Relaxed structures: I4/mcm W5Si3(110) on P42/mnm TiO2(100)

2 cells of W5Si3(110) on 5 of TiO2(100), with [1-1-1] along [012]; the film is strained by +3.9% and −2.3% in the plane and −0.6% along its normal. The learned potential PET-MAD placed the film on the substrate, for up to three pairs of terminations. DFT then relaxed up to 6 Å on each side of the interface, with the rest of the substrate held and the rest of the film rigid, and the same atoms of each slab alone.

The strained slab of I4/mcm W5Si3(110) alone (24 Si and 40 W atoms), relaxed in r2SCAN+rVV10:
64
Lattice="-5.9148 4.5875 0 -2.9574 -9.175 0 0 0 25.6" pbc="T T F"
Si -6.601 -2.941 6.448
Si -5.122 1.647 6.448
W -6.132 -5.638 6.729
W -8.55 -4.831 6.729
W -4.653 -1.05 6.729
W -7.071 -0.243 6.729
W -3.044 -6.762 7.572
W -4.242 -3.707 7.571
W -1.566 -2.174 7.572
W -2.763 0.88 7.571
Si -5.074 -5.985 8.925
Si -2.213 -4.484 8.925
W -6.962 -4.086 8.938
W -6.24 -1.796 8.939
Si -3.595 -1.398 8.925
Si -0.734 0.103 8.925
W -5.483 0.501 8.938
W -4.761 2.792 8.939
W -3.018 -6.737 10.222
W -4.269 -3.732 10.222
W -1.539 -2.15 10.222
W -2.791 0.856 10.222
Si -6.601 -2.941 11.221
Si -5.122 1.647 11.221
W -5.993 -5.69 11.278
W -4.514 -1.103 11.278
W -7.209 -0.191 11.278
W -5.73 4.396 11.279
Si -4.384 -7.528 12.288
Si -3.643 -5.234 12.285
Si -2.905 -2.941 12.288
Si -2.164 -0.646 12.285
W -5.262 -3.404 13.287
W -7.942 -2.478 13.287
W -3.783 1.183 13.287
W -6.463 2.109 13.287
Si -7.34 -5.236 13.382
Si -5.862 -0.648 13.382
W -5.005 -6.04 14.313
W -2.284 -4.429 14.315
W -3.526 -1.452 14.313
W -0.806 0.158 14.315
W -6.969 -4.09 15.619
W -6.238 -1.794 15.62
W -5.49 0.498 15.619
W -4.759 2.794 15.62
Si -2.952 -6.762 15.665
Si -4.34 -3.712 15.668
Si -1.473 -2.174 15.665
Si -2.861 0.875 15.668
W -5.07 -6.012 17.048
W -2.221 -4.458 17.045
W -3.591 -1.424 17.048
W -0.742 0.129 17.045
Si -7.342 -5.233 17.996
W -5.296 -3.393 17.982
W -7.91 -2.487 17.978
Si -5.863 -0.645 17.996
W -3.817 1.195 17.982
W -6.431 2.1 17.978
Si -4.386 -7.528 19.066
Si -3.643 -5.236 19.089
Si -2.908 -2.941 19.066
Si -2.164 -0.648 19.089

The interface (80 O, 24 Si, 40 Ti and 40 W atoms), relaxed in r2SCAN+rVV10:
184
Lattice="-5.9148 4.5875 0 -2.9574 -9.175 0 0 0 46.08" pbc="T T F"
O -2.959 -7.46 6.838
O -5.917 -2.873 6.838
O -2.959 -2.873 6.838
O -5.917 1.715 6.838
O -2.959 1.715 6.838
Ti -4.44 -6.964 7.813
Ti -7.397 -2.377 7.813
Ti -4.44 -2.376 7.813
Ti -1.482 -2.377 7.813
Ti -4.44 2.211 7.813
O -5.912 -5.762 8.595
O -2.955 -5.762 8.595
O -5.912 -1.175 8.595
O -2.955 -1.175 8.595
O -5.912 3.413 8.595
O -7.393 -3.583 9.181
O -4.435 -3.583 9.181
O -1.478 -3.583 9.181
O -4.435 1.005 9.181
O -1.478 1.005 9.181
Ti -5.925 -4.62 10.055
Ti -2.967 -4.62 10.055
Ti -5.925 -0.033 10.055
Ti -2.967 -0.033 10.055
Ti -5.925 4.555 10.055
O -7.394 -5.435 10.95
O -4.437 -5.435 10.95
O -7.394 -0.848 10.95
O -4.437 -0.848 10.95
O -1.479 -0.848 10.95
O -2.957 -7.725 11.463
O -5.914 -3.138 11.463
O -2.957 -3.138 11.463
O -5.914 1.45 11.463
O -2.957 1.45 11.463
Ti -4.436 -6.881 12.368
Ti -7.394 -2.294 12.368
Ti -4.436 -2.294 12.368
Ti -1.479 -2.294 12.368
Ti -4.436 2.294 12.368
O -5.915 -5.983 13.266
O -2.957 -5.983 13.266
O -5.915 -1.396 13.266
O -2.957 -1.396 13.266
O -5.915 3.192 13.266
O -7.393 -3.69 13.764
O -4.436 -3.689 13.764
O -1.479 -3.689 13.764
O -4.436 0.898 13.764
O -1.479 0.898 13.764
Ti -5.915 -4.588 14.662
Ti -2.957 -4.588 14.662
Ti -5.915 0 14.662
Ti -2.957 0 14.662
Ti 0 0 14.662
O -7.393 -5.485 15.56
O -4.436 -5.485 15.56
O -7.393 -0.898 15.56
O -4.436 -0.898 15.56
O -1.479 -0.898 15.56
O -2.957 -7.779 16.058
O -5.915 -3.192 16.058
O -2.957 -3.192 16.058
O -5.915 1.396 16.058
O -2.957 1.396 16.058
Ti -4.436 -6.881 16.956
Ti -7.394 -2.294 16.956
Ti -4.436 -2.294 16.956
Ti -1.479 -2.294 16.956
Ti -4.436 2.294 16.956
O -5.915 -5.983 17.854
O -2.957 -5.983 17.854
O -5.915 -1.396 17.854
O -2.957 -1.396 17.854
O -5.915 3.192 17.854
O -7.393 -3.69 18.351
O -4.436 -3.689 18.351
O -1.479 -3.689 18.351
O -4.436 0.898 18.351
O -1.479 0.898 18.351
Ti -5.915 -4.588 19.249
Ti -2.957 -4.588 19.249
Ti -5.915 0 19.249
Ti -2.957 0 19.249
Ti 0 0 19.249
O -7.394 -5.481 20.186
O -4.44 -5.481 20.19
O -7.41 -0.914 20.157
O -4.436 -0.891 20.158
O -1.475 -0.892 20.157
O -2.988 -7.797 20.722
O -5.912 -3.196 20.672
O -2.951 -3.202 20.7
O -5.926 1.387 20.696
O -2.955 1.395 20.723
Ti -7.368 -2.339 21.448
Ti -4.461 -6.846 21.534
Ti -1.534 -2.21 21.538
Ti -4.481 2.261 21.521
Ti -4.371 -2.243 21.564
O -5.965 -1.302 22.399
O -2.953 -5.916 22.502
O -2.95 -1.292 22.454
O -5.907 3.291 22.478
O -5.921 -5.911 22.567
O -4.464 -3.569 23.015
O -7.344 -3.538 23.078
O -1.479 -3.519 23.072
O -4.505 1.021 23.06
O -1.468 1.083 23.093
Ti -2.917 -4.584 23.7
Ti -5.934 -0.054 23.68
Ti -0.005 -0.006 23.745
Ti -5.934 -4.586 23.8
Ti -2.906 0.126 23.939
O -4.466 -0.996 24.641
O -7.394 -0.642 24.88
O -1.425 -0.645 24.877
O -7.457 -5.147 24.96
O -4.32 -4.86 25.069
Si -3.352 1.596 26.006
Si -4.701 -1.304 26.274
W -3.751 -4.679 26.929
Si -1.028 -2.768 26.93
W -7.023 -0.9 26.946
W -1.679 -0.192 26.906
W -4.834 3.519 26.935
Si -2.688 -7.578 26.953
W -6.239 -3.581 27.91
W -4.851 0.788 27.912
W -5.017 -6.732 27.987
W -3.313 -2.223 28.011
Si -5.604 -1.395 29.206
W -3.043 -8.631 29.3
W -2.37 -6.314 29.303
Si -7.061 -5.912 29.311
W -1.563 -4.049 29.304
W -0.746 -1.777 29.323
Si -2.69 0.111 29.27
Si -4.211 -4.409 29.354
W -5.045 -6.693 30.646
W -6.29 -3.666 30.603
W -4.756 0.846 30.613
W -3.512 -2.108 30.664
Si -2.695 -7.495 31.578
Si -1.187 -2.906 31.581
W -3.28 -4.734 31.677
W -6.521 -1.068 31.673
W -1.801 -0.147 31.677
W -5.042 3.519 31.673
Si -5.64 -5.195 32.669
Si -4.902 -2.901 32.672
Si -4.162 -0.607 32.669
Si -3.424 1.686 32.672
W -4.024 -7.027 33.67
W -7.259 -3.365 33.67
W -2.546 -2.439 33.67
W -5.78 1.222 33.67
Si -1.944 -5.197 33.766
Si -0.465 -0.609 33.766
W -7.001 -6.001 34.7
W -4.281 -4.39 34.7
W -5.522 -1.414 34.7
W -2.803 0.198 34.7
W -3.044 -8.644 36.01
Si -4.948 -6.709 36.039
W -2.329 -6.337 36.009
W -1.565 -4.056 36.01
Si -6.337 -3.687 36.04
Si -3.47 -2.121 36.039
W -0.85 -1.749 36.009
Si -4.859 0.9 36.04
W -4.211 -4.344 37.417
W -5.593 -1.459 37.416
W -2.732 0.243 37.417
W -4.115 3.129 37.416
W -4.009 -6.984 38.32
W -7.283 -3.402 38.319
W -2.53 -2.397 38.32
W -5.805 1.185 38.319
Si -1.944 -5.199 38.422
Si -0.466 -0.612 38.422
Si -5.647 -5.195 39.349
Si -4.168 -0.608 39.349

The strained slab of I4/mcm W5Si3(110) alone (24 Si and 40 W atoms), relaxed in r2SCAN+rVV10:
64
Lattice="-5.9148 4.5875 0 -2.9574 -9.175 0 0 0 26.88" pbc="T T F"
Si -5.065 -2.592 6.777
Si -3.586 1.996 6.777
Si -2.847 -7.181 7.642
Si -1.368 -2.593 7.642
W -3.42 -4.362 7.829
W -6.712 -0.822 7.83
W -1.942 0.226 7.829
W -5.233 3.765 7.83
W -5.171 -6.292 8.709
W -6.437 -3.48 8.709
W -3.692 -1.705 8.709
W -4.959 1.108 8.709
W -3.234 -8.31 10.073
W -2.459 -6.049 10.072
Si -7.258 -5.667 10.087
Si -4.35 -4.106 10.088
W -1.756 -3.723 10.073
W -0.98 -1.461 10.072
Si -5.779 -1.079 10.087
Si -2.871 0.482 10.088
W -5.177 -6.373 11.39
W -6.432 -3.399 11.39
W -3.698 -1.786 11.39
W -4.953 1.189 11.39
Si -2.847 -7.179 12.356
W -3.444 -4.425 12.443
Si -1.368 -2.591 12.356
W -6.685 -0.759 12.439
W -1.965 0.162 12.443
W -5.206 3.829 12.439
Si -5.804 -4.885 13.434
Si -5.066 -2.592 13.438
Si -4.326 -0.298 13.434
Si -3.588 1.995 13.438
W -4.188 -6.717 14.436
W -7.423 -3.056 14.436
W -2.71 -2.13 14.436
W -5.944 1.532 14.436
Si -2.108 -4.887 14.531
Si -0.629 -0.3 14.531
W -7.165 -5.692 15.465
W -4.446 -4.08 15.465
W -5.686 -1.104 15.465
W -2.967 0.507 15.465
W -3.208 -8.334 16.776
Si -5.112 -6.4 16.805
W -2.493 -6.027 16.774
W -1.729 -3.747 16.776
Si -6.501 -3.378 16.805
Si -3.634 -1.812 16.805
W -1.014 -1.44 16.774
Si -5.023 1.209 16.805
W -7.236 -5.737 18.181
W -4.375 -4.035 18.182
W -5.757 -1.15 18.181
W -2.896 0.553 18.182
W -4.173 -6.675 19.085
W -7.447 -3.093 19.084
W -2.694 -2.088 19.085
W -5.969 1.495 19.084
Si -2.109 -4.89 19.188
Si -0.63 -0.303 19.188
Si -5.811 -4.886 20.115
Si -4.332 -0.298 20.115

The interface (80 O, 24 Si, 40 Ti and 40 W atoms), relaxed in r2SCAN+rVV10:
184
Lattice="-5.9148 4.5875 0 -2.9574 -9.175 0 0 0 46.08" pbc="T T F"
O -2.959 -7.46 7.136
O -5.917 -2.873 7.136
O -2.959 -2.873 7.136
O -5.917 1.715 7.136
O -2.959 1.715 7.136
Ti -4.44 -6.964 8.111
Ti -7.397 -2.377 8.111
Ti -4.44 -2.376 8.111
Ti -1.482 -2.377 8.111
Ti -4.44 2.211 8.111
O -5.912 -5.762 8.893
O -2.955 -5.762 8.893
O -5.912 -1.175 8.893
O -2.955 -1.175 8.893
O -5.912 3.413 8.893
O -7.393 -3.583 9.479
O -4.435 -3.583 9.479
O -1.478 -3.583 9.479
O -4.435 1.005 9.479
O -1.478 1.005 9.479
Ti -5.925 -4.62 10.352
Ti -2.967 -4.62 10.352
Ti -5.925 -0.033 10.352
Ti -2.967 -0.033 10.352
Ti -5.925 4.555 10.352
O -7.394 -5.435 11.247
O -4.437 -5.435 11.247
O -7.394 -0.848 11.247
O -4.437 -0.848 11.247
O -1.479 -0.848 11.247
O -2.957 -7.725 11.761
O -5.914 -3.138 11.761
O -2.957 -3.138 11.761
O -5.914 1.45 11.761
O -2.957 1.45 11.761
Ti -4.436 -6.881 12.666
Ti -7.394 -2.294 12.666
Ti -4.436 -2.294 12.666
Ti -1.479 -2.294 12.666
Ti -4.436 2.294 12.666
O -5.915 -5.983 13.564
O -2.957 -5.983 13.564
O -5.915 -1.396 13.564
O -2.957 -1.396 13.564
O -5.915 3.192 13.564
O -7.393 -3.69 14.062
O -4.436 -3.689 14.062
O -1.479 -3.689 14.062
O -4.436 0.898 14.062
O -1.479 0.898 14.062
Ti -5.915 -4.588 14.96
Ti -2.957 -4.588 14.96
Ti -5.915 0 14.96
Ti -2.957 0 14.96
Ti 0 0 14.96
O -7.393 -5.485 15.857
O -4.436 -5.485 15.857
O -7.393 -0.898 15.857
O -4.436 -0.898 15.857
O -1.479 -0.898 15.857
O -2.957 -7.779 16.355
O -5.915 -3.192 16.355
O -2.957 -3.192 16.355
O -5.915 1.396 16.355
O -2.957 1.396 16.355
Ti -4.436 -6.881 17.253
Ti -7.394 -2.294 17.253
Ti -4.436 -2.294 17.253
Ti -1.479 -2.294 17.253
Ti -4.436 2.294 17.253
O -5.915 -5.983 18.151
O -2.957 -5.983 18.151
O -5.915 -1.396 18.151
O -2.957 -1.396 18.151
O -5.915 3.192 18.151
O -7.393 -3.69 18.649
O -4.436 -3.689 18.649
O -1.479 -3.689 18.649
O -4.436 0.898 18.649
O -1.479 0.898 18.649
Ti -5.915 -4.588 19.547
Ti -2.957 -4.588 19.547
Ti -5.915 0 19.547
Ti -2.957 0 19.547
Ti 0 0 19.547
O -7.4 -0.931 20.428
O -7.403 -5.491 20.469
O -4.427 -5.502 20.462
O -4.432 -0.907 20.456
O -1.474 -0.902 20.466
O -2.99 -7.814 20.997
O -5.895 -3.257 21.038
O -2.943 -3.202 20.999
O -5.921 1.371 21.014
O -2.948 1.378 21.01
Ti -7.406 -2.343 21.694
Ti -4.426 2.282 21.841
Ti -4.483 -6.835 21.864
Ti -4.338 -2.226 21.859
Ti -1.496 -2.248 21.851
O -2.936 -5.945 22.738
O -5.965 -1.334 22.65
O -5.882 -5.887 22.766
O -2.939 -1.298 22.804
O -5.917 3.279 22.814
O -4.436 0.995 23.322
O -7.465 -3.514 23.361
O -4.316 -3.545 23.38
O -1.482 -3.529 23.403
O -1.491 1.03 23.467
Ti -5.912 -4.331 23.901
Ti -5.936 -0.02 23.87
Ti -2.887 -4.749 24.109
Ti -0.071 -0.059 24.106
Ti -2.938 0.019 24.318
O -4.607 -1.042 24.875
O -7.19 -5.323 25.016
O -7.298 -0.737 25.174
O -4.146 -5.315 25.28
O -1.399 -0.682 25.362
Si -5.745 -3.212 26.413
Si -4.745 -1.018 26.527
Si -4.079 1.333 26.45
Si -6.584 -5.509 26.569
W -4.024 -5.1 27.341
W -7.312 -1.329 27.294
Si -3.36 -7.75 27.382
Si -1.936 -3.276 27.415
W -2.366 -0.481 27.359
W -5.872 3.12 27.561
W -5.614 -7.061 28.394
W -7.096 -3.946 28.437
W -4.154 -2.549 28.368
W -5.567 0.53 28.36
Si -6.333 -1.704 29.722
Si -3.428 -0.214 29.74
W -3.028 -6.678 29.758
Si -4.918 -4.77 29.756
W -2.308 -4.389 29.765
W -1.528 -2.109 29.777
W -0.833 0.206 29.767
Si -4.825 2.853 29.793
W -6.981 -4.04 31.109
W -4.279 -2.445 31.087
W -5.499 0.512 31.087
W -2.792 2.15 31.098
Si -3.415 -7.832 32.042
Si -1.936 -3.245 32.042
W -4.01 -5.08 32.138
W -7.251 -1.413 32.134
W -2.531 -0.492 32.138
W -5.772 3.174 32.134
Si -6.37 -5.54 33.129
Si -5.632 -3.247 33.133
Si -4.892 -0.952 33.129
Si -4.154 1.341 33.133
W -4.758 -7.37 34.127
W -7.984 -3.71 34.129
W -3.279 -2.783 34.127
W -6.505 0.877 34.129
Si -2.673 -5.542 34.195
Si -1.194 -0.954 34.195
W -4.996 -4.747 35.17
W -6.265 -1.747 35.172
W -3.517 -0.159 35.17
W -4.786 2.84 35.172
W -3.055 -6.68 36.459
W -2.296 -4.401 36.461
Si -7.023 -4.011 36.491
Si -4.241 -2.489 36.488
W -1.576 -2.092 36.459
W -0.817 0.186 36.461
Si -5.544 0.576 36.491
Si -2.762 2.098 36.488
W -4.907 -4.796 37.835
W -6.357 -1.695 37.835
W -3.428 -0.209 37.835
W -4.878 2.892 37.835
W -4.625 -7.432 38.665
W -8.13 -3.646 38.663
W -3.146 -2.845 38.665
W -6.651 0.942 38.663
Si -2.675 -5.543 38.91
Si -1.196 -0.955 38.91

The strained slab of I4/mcm W5Si3(110) alone (24 Si and 40 W atoms), relaxed in r2SCAN+rVV10:
64
Lattice="-5.9148 4.5875 0 -2.9574 -9.175 0 0 0 25.6" pbc="T T F"
Si -6.359 -5.53 6.601
Si -5.619 -3.236 6.578
Si -4.88 -0.942 6.601
Si -4.141 1.352 6.578
Si -3.401 -7.824 7.51
Si -1.923 -3.236 7.51
W -3.947 -5.068 7.649
W -7.292 -1.404 7.649
W -2.468 -0.481 7.649
W -5.814 3.184 7.649
W -5.681 -7.058 8.595
W -7.037 -4.001 8.595
W -4.202 -2.47 8.595
W -5.558 0.586 8.595
Si -4.91 -4.765 9.942
Si -6.327 -1.707 9.94
Si -3.432 -0.178 9.942
Si -4.849 2.881 9.94
W -3.035 -6.683 9.95
W -2.288 -4.376 9.951
W -1.556 -2.095 9.95
W -0.81 0.211 9.951
W -6.97 -4.04 11.266
W -4.269 -2.432 11.267
W -5.491 0.548 11.266
W -2.79 2.156 11.267
Si -3.402 -7.822 12.221
Si -1.924 -3.235 12.221
W -3.997 -5.069 12.317
W -7.239 -1.403 12.313
W -2.519 -0.482 12.317
W -5.76 3.184 12.313
Si -6.358 -5.53 13.309
Si -5.62 -3.236 13.312
Si -4.879 -0.942 13.309
Si -4.141 1.351 13.312
W -4.746 -7.36 14.306
W -7.971 -3.7 14.308
W -3.267 -2.772 14.306
W -6.492 0.887 14.308
Si -2.66 -5.531 14.374
Si -1.182 -0.944 14.374
W -4.983 -4.737 15.349
W -3.505 -0.149 15.349
W -6.253 -1.737 15.351
W -4.774 2.851 15.351
W -3.043 -6.669 16.639
W -2.283 -4.391 16.64
W -1.564 -2.082 16.639
W -0.805 0.197 16.64
Si -7.011 -4.001 16.67
Si -4.228 -2.479 16.667
Si -5.532 0.586 16.67
Si -2.75 2.108 16.667
W -4.894 -4.786 18.014
W -6.345 -1.685 18.015
W -3.416 -0.198 18.014
W -4.866 2.903 18.015
W -4.612 -7.422 18.844
W -8.117 -3.635 18.842
W -3.134 -2.835 18.844
W -6.638 0.952 18.842
Si -2.663 -5.532 19.09
Si -1.184 -0.945 19.09
